Relaxed structures from a DFT study of ZrCp(NMe2)3 adsorbed on hydroxylated anatase TiO2(001), with 4.7 terminal OH per nm²

They can include metastable forms and reference structures, such as a clean host or a free molecule. Learned potentials proposed many of the starting structures, and made any amorphous part.

A slab (C11H35N3O78Ti36Zr), relaxed in r2SCAN+rVV10 with the first 63 atoms held:
164
Lattice="11.3252 0 0 0 11.3252 0 0 0 36" pbc="T T F"
H 8.209 0.358 5
H 1.219 0.565 5.51
H 5.074 3.08 5.616
O 7.602 0.597 5.709
H 11.316 2.146 5.725
O 0.296 0.587 5.818
O 3.492 0.589 5.821
H 3.692 1.567 5.768
H 7.426 2.144 5.76
O 11.254 3.138 5.788
O 4.137 3.077 5.883
O 7.269 3.125 5.881
O 0.017 5.879 6.621
O 3.733 5.895 6.627
O 7.56 5.909 6.598
O 11.28 9.149 6.622
O 3.805 9.166 6.598
O 7.571 9.197 6.658
Ti 11.31 4.165 7.205
Ti 3.755 10.856 7.22
Ti 7.536 10.867 7.233
Ti 3.772 4.221 7.28
Ti 7.527 4.213 7.252
Ti 11.322 10.812 7.269
Ti -0.001 7.499 7.414
Ti 3.772 7.538 7.405
Ti 7.549 7.511 7.417
O 9.453 11.131 7.65
O 5.666 11.151 7.643
O 1.909 3.917 7.657
O 9.411 4.004 7.693
O 5.644 4.198 7.778
O 5.663 7.532 7.775
O 9.434 7.519 7.785
O 1.884 7.566 7.78
O 1.871 10.9 7.752
O 3.765 3.738 9.233
O 7.541 3.722 9.218
O 11.323 3.737 9.187
O 7.551 11.246 9.197
O 11.315 11.25 9.237
O 3.781 11.277 9.204
O 3.774 7.502 9.328
O 7.546 7.479 9.333
O 11.324 7.494 9.337
Ti 1.874 3.714 9.639
Ti 9.431 3.734 9.633
Ti 5.655 11.305 9.639
Ti 9.438 11.298 9.65
Ti 5.659 3.75 9.663
Ti 1.887 7.501 9.727
Ti 5.658 7.518 9.728
Ti 9.437 7.51 9.728
Ti 1.89 11.271 9.658
O 1.877 1.839 10.058
O 5.665 1.846 10.059
O 9.434 1.844 10.06
O 1.883 5.615 10.093
O 5.657 5.631 10.125
O 9.435 5.617 10.103
O 1.894 9.389 10.119
O 5.66 9.404 10.093
O 9.427 9.398 10.096
O 1.926 3.724 11.648
O 5.663 11.283 11.609
O 9.456 11.294 11.642
O 5.669 3.727 11.689
O 9.391 3.727 11.666
O 1.846 7.506 11.689
O 5.661 7.523 11.696
O 9.451 7.509 11.694
O 1.839 11.293 11.664
Ti 5.637 9.411 12.028
Ti 9.474 9.414 12.045
Ti 5.658 1.834 12.065
Ti 1.891 1.864 12.088
Ti 9.446 1.867 12.084
Ti 1.893 5.599 12.086
Ti 5.676 5.594 12.111
Ti 9.428 5.597 12.114
Ti 1.797 9.41 12.07
O 3.734 9.428 12.421
O 7.55 9.403 12.421
O 3.774 1.804 12.49
O 7.558 1.807 12.487
O 11.322 1.889 12.506
O 11.324 5.538 12.505
O 3.798 5.667 12.504
O 11.293 9.396 12.508
O 7.54 5.656 12.565
O 5.669 1.52 13.968
O 1.918 5.782 14.005
O 1.847 9.386 14.039
O 5.636 9.435 13.973
O 9.429 9.422 14.036
O 9.421 1.741 14.085
O 1.915 1.849 14.066
O 5.645 5.712 14.127
O 9.448 5.766 14.069
Ti 3.718 9.42 14.305
Ti 7.51 9.395 14.304
Ti 7.546 1.422 14.441
Ti 0.029 1.534 14.492
Ti 3.792 1.451 14.481
Ti 0.026 5.907 14.471
Ti 3.795 6.044 14.472
Ti 7.562 6.033 14.561
Ti 11.249 9.372 14.563
O 0.145 11.197 14.949
O 0.101 7.604 14.973
O 3.789 7.735 15.041
O 7.531 7.756 15.11
O 3.723 11.084 15.095
O 7.525 11.07 15.056
O 4.096 2.488 15.908
O 7.205 2.515 15.893
H 3.902 3.468 15.99
O 0.194 4.928 15.967
O 3.477 4.982 15.972
O 7.627 5.075 16.041
O 11.292 2.348 16.138
H 6.253 2.536 16.109
H 7.575 4.083 16.083
H 0.07 3.961 16.157
H 2.527 4.93 16.172
H 9.7 0.008 16.427
H 1.929 7.981 16.685
N 10.607 9.442 16.748
H 0.193 1.736 16.887
H 9.146 7.919 17.048
H 8.576 10.059 16.963
H 10.831 7.359 17.089
H 3.217 10.298 17.124
C 9.59 10.454 17.053
C 10.165 8.172 17.356
H 2.736 0.999 17.642
C 2.101 8.444 17.645
H 1.951 2.551 17.864
C 2.782 9.657 17.876
H 9.619 10.811 18.117
C 2.07 1.551 18.3
N 0.776 0.886 18.444
H 10.135 8.231 18.467
Zr 0.388 10.122 18.546
H 11.123 2.742 18.758
C 1.668 7.944 18.894
H 1.108 7.034 19.051
C 11.224 1.759 19.236
H 10.226 1.333 19.341
H 2.564 1.685 19.274
C 2.777 9.903 19.274
H 8.726 9.324 19.67
H 3.223 10.756 19.765
C 2.098 8.837 19.901
H 0.306 1.927 20.243
N 10.583 10.123 20.284
C 9.249 9.642 20.573
H 1.92 8.727 20.96
H 8.642 10.43 21.043
H 9.263 8.789 21.268
H 0.882 11.01 21.295
C 11.219 10.591 21.5
H 10.622 0.058 21.973
H 0.013 9.785 22.241

A slab (C11H35N3O78Ti36Zr), relaxed in r2SCAN+rVV10 with the first 63 atoms held:
164
Lattice="11.3252 0 0 0 11.3252 0 0 0 36" pbc="T T F"
H 8.209 0.358 5
H 1.219 0.565 5.51
H 5.074 3.08 5.616
O 7.602 0.597 5.709
H 11.316 2.146 5.725
O 0.296 0.587 5.818
O 3.492 0.589 5.821
H 3.692 1.567 5.768
H 7.426 2.144 5.76
O 11.254 3.138 5.788
O 4.137 3.077 5.883
O 7.269 3.125 5.881
O 0.017 5.879 6.621
O 3.733 5.895 6.627
O 7.56 5.909 6.598
O 11.28 9.149 6.622
O 3.805 9.166 6.598
O 7.571 9.197 6.658
Ti 11.31 4.165 7.205
Ti 3.755 10.856 7.22
Ti 7.536 10.867 7.233
Ti 3.772 4.221 7.28
Ti 7.527 4.213 7.252
Ti 11.322 10.812 7.269
Ti -0.001 7.499 7.414
Ti 3.772 7.538 7.405
Ti 7.549 7.511 7.417
O 9.453 11.131 7.65
O 5.666 11.151 7.643
O 1.909 3.917 7.657
O 9.411 4.004 7.693
O 5.644 4.198 7.778
O 5.663 7.532 7.775
O 9.434 7.519 7.785
O 1.884 7.566 7.78
O 1.871 10.9 7.752
O 3.765 3.738 9.233
O 7.541 3.722 9.218
O 11.323 3.737 9.187
O 7.551 11.246 9.197
O 11.315 11.25 9.237
O 3.781 11.277 9.204
O 3.774 7.502 9.328
O 7.546 7.479 9.333
O 11.324 7.494 9.337
Ti 1.874 3.714 9.639
Ti 9.431 3.734 9.633
Ti 5.655 11.305 9.639
Ti 9.438 11.298 9.65
Ti 5.659 3.75 9.663
Ti 1.887 7.501 9.727
Ti 5.658 7.518 9.728
Ti 9.437 7.51 9.728
Ti 1.89 11.271 9.658
O 1.877 1.839 10.058
O 5.665 1.846 10.059
O 9.434 1.844 10.06
O 1.883 5.615 10.093
O 5.657 5.631 10.125
O 9.435 5.617 10.103
O 1.894 9.389 10.119
O 5.66 9.404 10.093
O 9.427 9.398 10.096
O 5.643 11.283 11.593
O 9.463 11.296 11.643
O 1.876 3.725 11.674
O 5.668 3.722 11.695
O 9.424 3.727 11.679
O 1.9 7.514 11.658
O 5.658 7.518 11.7
O 9.421 7.505 11.686
O 1.867 11.297 11.667
Ti 1.883 9.417 12.042
Ti 5.656 9.408 12.03
Ti 9.443 9.413 12.031
Ti 5.654 1.821 12.071
Ti 1.847 1.863 12.133
Ti 9.469 1.861 12.112
Ti 1.892 5.615 12.079
Ti 5.666 5.584 12.121
Ti 9.422 5.594 12.117
O 0.001 9.367 12.431
O 3.772 9.426 12.441
O 7.547 9.431 12.418
O 7.553 1.824 12.501
O 3.759 1.853 12.537
O 3.778 5.612 12.524
O 11.321 5.606 12.521
O 11.317 1.864 12.572
O 7.538 5.627 12.575
O 5.67 1.308 13.934
O 1.897 6.108 13.956
O 1.884 9.357 13.998
O 9.436 9.369 13.973
O 5.665 9.454 13.984
O 1.887 1.687 14.13
O 9.406 1.652 14.099
O 5.625 5.782 14.114
O 9.451 5.824 14.079
Ti 7.548 9.387 14.336
Ti 7.533 1.354 14.432
Ti 11.323 9.342 14.358
Ti 3.773 9.412 14.362
Ti 3.789 1.393 14.474
Ti 0.013 6.027 14.464
Ti 3.757 6.098 14.472
Ti 7.544 6.048 14.555
Ti 11.314 1.416 14.658
O 3.83 7.765 15.145
O 7.533 7.758 15.136
O 11.309 10.993 15.143
O 11.289 7.715 15.175
O 3.717 11.04 15.168
O 7.629 11.022 15.15
O 0.37 4.762 15.673
O 4.21 2.533 15.79
O 7.12 2.515 15.804
H 3.902 3.488 15.848
O 3.323 4.924 15.835
H 0.107 3.839 15.949
H 2.353 4.825 15.941
H 6.151 2.542 15.972
H 7.478 4.05 15.997
O 7.571 5.042 16.001
O 11.165 2.226 16.192
H 9.597 0.511 16.723
H 2.198 0.513 16.928
H 9.774 4.974 17.216
H 9.201 9.577 17.198
H 10.911 10.002 17.431
H 7.49 11.194 17.599
N 9.572 0.285 17.716
H 2.776 3.011 17.732
H 9.24 3.425 17.843
C 9.901 10.173 17.795
C 2.066 0.915 17.921
H 7.898 1.538 18.035
H 0.553 5.925 17.967
C 9.795 4.344 18.11
C 8.179 0.497 18.17
C 2.373 2.223 18.346
Zr 11.182 2.018 18.514
N 11.148 4.04 18.533
C 0.592 5.224 18.811
H 9.832 9.837 18.829
H 9.202 4.831 18.896
C 1.54 0.208 19.033
H 1.636 4.971 18.993
H 1.22 10.502 19.037
H 8.107 0.252 19.225
C 2.044 2.325 19.721
H 0.207 5.752 19.697
C 1.547 1.076 20.148
N 10.014 1.909 20.266
H 2.149 3.202 20.341
H 10.091 11.128 20.383
H 9.941 3.968 20.7
C 9.819 0.671 20.986
H 1.207 0.837 21.143
C 9.76 3.007 21.175
H 8.774 0.54 21.31
H 8.721 2.993 21.54
H 10.431 0.631 21.904
H 10.407 2.949 22.069

A slab (C11H35N3O78Ti36Zr), relaxed in r2SCAN+rVV10 with the first 63 atoms held:
164
Lattice="11.3252 0 0 0 11.3252 0 0 0 36" pbc="T T F"
H 8.209 0.358 5
H 1.219 0.565 5.51
H 5.074 3.08 5.616
O 7.602 0.597 5.709
H 11.316 2.146 5.725
O 0.296 0.587 5.818
O 3.492 0.589 5.821
H 3.692 1.567 5.768
H 7.426 2.144 5.76
O 11.254 3.138 5.788
O 4.137 3.077 5.883
O 7.269 3.125 5.881
O 0.017 5.879 6.621
O 3.733 5.895 6.627
O 7.56 5.909 6.598
O 11.28 9.149 6.622
O 3.805 9.166 6.598
O 7.571 9.197 6.658
Ti 11.31 4.165 7.205
Ti 3.755 10.856 7.22
Ti 7.536 10.867 7.233
Ti 3.772 4.221 7.28
Ti 7.527 4.213 7.252
Ti 11.322 10.812 7.269
Ti -0.001 7.499 7.414
Ti 3.772 7.538 7.405
Ti 7.549 7.511 7.417
O 9.453 11.131 7.65
O 5.666 11.151 7.643
O 1.909 3.917 7.657
O 9.411 4.004 7.693
O 5.644 4.198 7.778
O 5.663 7.532 7.775
O 9.434 7.519 7.785
O 1.884 7.566 7.78
O 1.871 10.9 7.752
O 3.765 3.738 9.233
O 7.541 3.722 9.218
O 11.323 3.737 9.187
O 7.551 11.246 9.197
O 11.315 11.25 9.237
O 3.781 11.277 9.204
O 3.774 7.502 9.328
O 7.546 7.479 9.333
O 11.324 7.494 9.337
Ti 1.874 3.714 9.639
Ti 9.431 3.734 9.633
Ti 5.655 11.305 9.639
Ti 9.438 11.298 9.65
Ti 5.659 3.75 9.663
Ti 1.887 7.501 9.727
Ti 5.658 7.518 9.728
Ti 9.437 7.51 9.728
Ti 1.89 11.271 9.658
O 1.877 1.839 10.058
O 5.665 1.846 10.059
O 9.434 1.844 10.06
O 1.883 5.615 10.093
O 5.657 5.631 10.125
O 9.435 5.617 10.103
O 1.894 9.389 10.119
O 5.66 9.404 10.093
O 9.427 9.398 10.096
O 5.654 11.3 11.622
O 9.442 11.277 11.59
O 1.883 3.734 11.674
O 5.65 3.737 11.691
O 9.436 3.729 11.681
O 1.877 7.513 11.668
O 5.686 7.521 11.701
O 9.405 7.504 11.701
O 1.88 11.294 11.658
Ti 1.877 9.418 12.039
Ti 5.67 9.419 12.035
Ti 9.427 9.4 12.034
Ti 5.673 1.843 12.107
Ti 9.423 1.823 12.063
Ti 1.888 1.865 12.1
Ti 1.875 5.617 12.091
Ti 5.671 5.593 12.126
Ti 9.418 5.572 12.133
O 3.773 9.439 12.423
O 11.315 9.416 12.438
O 7.549 9.498 12.441
O 0 1.848 12.501
O 3.761 1.847 12.542
O 7.555 1.894 12.493
O 3.783 5.648 12.527
O 11.303 5.628 12.546
O 7.539 5.631 12.614
O 9.452 1.255 13.909
O 5.672 1.526 14.019
O 1.89 6.018 13.983
O 1.882 9.338 13.986
O 5.66 9.389 13.985
O 9.434 9.394 13.991
O 1.853 1.664 14.083
O 9.436 5.708 14.147
O 5.631 5.736 14.154
Ti 3.769 9.415 14.334
Ti 11.3 1.341 14.43
Ti 7.55 9.43 14.37
Ti 11.318 9.369 14.362
Ti 3.783 1.411 14.5
Ti 7.583 1.396 14.481
Ti 0.009 6.046 14.514
Ti 3.761 6.086 14.477
Ti 7.548 6.002 14.607
O 7.553 7.697 15.08
O 3.797 7.755 15.113
O 0.056 11.005 15.149
O 3.745 11.038 15.138
O 11.274 7.728 15.169
O 7.527 10.992 15.229
O 7.88 2.622 15.624
O 10.809 2.549 15.734
H 9.828 2.627 15.778
O 3.882 2.49 15.895
H 3.703 3.475 15.928
H 0.083 4 15.899
O 0.364 4.96 15.895
O 3.37 4.997 15.932
H 7.66 4.062 16.016
H 2.409 4.985 16.121
O 7.486 5.053 16.216
H 5.569 7.654 16.624
H 5.96 3.44 17.11
H 7.259 9.248 17.237
H 10.152 6.509 17.449
H 9.905 3.841 17.531
H 5.284 6.239 17.622
C 5.65 7.285 17.649
H 6.094 1.289 17.995
H 7.683 2.073 17.988
N 6.05 3.411 18.126
N 7.013 7.361 18.135
C 7.527 8.704 18.152
H 8.613 8.702 18.235
H 4.11 2.564 18.267
C 9.711 4.521 18.342
C 9.85 5.924 18.305
H 4.935 7.83 18.282
C 6.686 2.107 18.42
H 4.162 4.334 18.375
Zr 7.373 5.444 18.612
C 4.669 3.414 18.662
H 7.114 9.283 18.992
H 6.743 1.971 19.5
C 9.27 4.157 19.64
C 9.496 6.427 19.58
H 4.705 3.361 19.746
H 9.49 7.464 19.879
H 9.079 3.151 19.985
H 5.714 7.584 20.28
C 9.154 5.337 20.408
N 6.205 5.539 20.35
H 6.66 3.563 20.936
C 5.716 6.749 20.977
C 6.229 4.484 21.337
H 8.836 5.4 21.436
H 4.692 6.618 21.359
H 5.22 4.244 21.707
H 6.341 7.037 21.84
H 6.825 4.763 22.223

The free adsorbate (C11H23N3Zr), relaxed in r2SCAN+rVV10:
38
C11H23N3Zr
Zr 0.242 -0.169 -0.071
C 2.725 -0.571 0.352
C 2.57 -0.785 -1.039
C 1.761 -1.926 -1.219
C 1.41 -2.42 0.058
C 2.011 -1.584 1.031
H 3.28 0.233 0.812
H 2.991 -0.183 -1.83
H 1.45 -2.335 -2.168
H 0.785 -3.277 0.263
H 1.927 -1.696 2.102
C -0.35 2.8 0.14
N 0.668 1.858 -0.296
C 1.818 2.584 -0.784
H 0.048 3.493 0.897
H -0.721 3.414 -0.695
H -1.203 2.282 0.585
H 2.227 3.256 -0.012
H 1.561 3.216 -1.647
H 2.613 1.908 -1.094
C -0.282 0.468 2.842
N -0.868 -0.146 1.67
C -2.082 -0.858 1.993
H -0.968 1.197 3.3
H -0.029 -0.271 3.619
H 0.636 1.007 2.582
H -1.906 -1.668 2.719
H -2.831 -0.187 2.442
H -2.514 -1.296 1.092
C -2.161 0.219 -1.805
N -1.213 -0.801 -1.393
C -1.512 -2.057 -2.039
H -2.138 0.382 -2.893
H -1.943 1.179 -1.329
H -3.191 -0.058 -1.535
H -1.429 -1.985 -3.135
H -0.839 -2.844 -1.699
H -2.54 -2.38 -1.819
